Relaxed crystal structures

MnFeCo (P4/nmm), relaxed in r2SCAN:
{"group": "P4/nmm", "origin": 2, "cell": {"a": 2.894, "c": 8.671}, "sites": [["Fe", "2c", 0.25, 0.25, 0.0754], ["Co", "2c", 0.25, 0.25, 0.4267], ["Mn", "2c", 0.25, 0.25, 0.7468]]}

MnCoNi (P4/nmm), relaxed in r2SCAN:
{"group": "P4/nmm", "origin": 2, "cell": {"a": 2.846, "c": 8.739}, "sites": [["Ni", "2c", 0.25, 0.25, 0.0847], ["Co", "2c", 0.25, 0.25, 0.4259], ["Mn", "2c", 0.25, 0.25, 0.7507]]}

MnRhPd (P4/nmm), relaxed in r2SCAN:
{"group": "P4/nmm", "origin": 2, "cell": {"a": 2.758, "c": 11.229}, "sites": [["Pd", "2c", 0.25, 0.25, 0.0907], ["Rh", "2c", 0.25, 0.25, 0.4175], ["Mn", "2c", 0.25, 0.25, 0.7452]]}

MnPdAu (P4/nmm), relaxed in r2SCAN:
{"group": "P4/nmm", "origin": 2, "cell": {"a": 3.321, "c": 8.671}, "sites": [["Pd", "2c", 0.25, 0.25, 0.0867], ["Au", "2c", 0.25, 0.25, 0.4055], ["Mn", "2c", 0.25, 0.25, 0.7635]]}

MnCoPt (P4/nmm), relaxed in r2SCAN:
{"group": "P4/nmm", "origin": 2, "cell": {"a": 2.916, "c": 9.553}, "sites": [["Pt", "2c", 0.25, 0.25, 0.1069], ["Co", "2c", 0.25, 0.25, 0.4342], ["Mn", "2c", 0.25, 0.25, 0.7259]]}

MnRhSn (P4/nmm), relaxed in r2SCAN:
{"group": "P4/nmm", "origin": 2, "cell": {"a": 4.172, "c": 6.277}, "sites": [["Mn", "2c", 0.25, 0.25, 0.2705], ["Rh", "2a", 0.75, 0.25, 0], ["Sn", "2c", 0.25, 0.25, 0.7225]]}

MnRuSb (P4/nmm), relaxed in r2SCAN:
{"group": "P4/nmm", "origin": 2, "cell": {"a": 4.247, "c": 6.124}, "sites": [["Mn", "2c", 0.25, 0.25, 0.2713], ["Ru", "2a", 0.75, 0.25, 0], ["Sb", "2c", 0.25, 0.25, 0.7344]]}

MnIrSn (P4/nmm), relaxed in r2SCAN:
{"group": "P4/nmm", "origin": 2, "cell": {"a": 4.185, "c": 6.287}, "sites": [["Mn", "2c", 0.25, 0.25, 0.2671], ["Ir", "2a", 0.75, 0.25, 0], ["Sn", "2c", 0.25, 0.25, 0.7172]]}
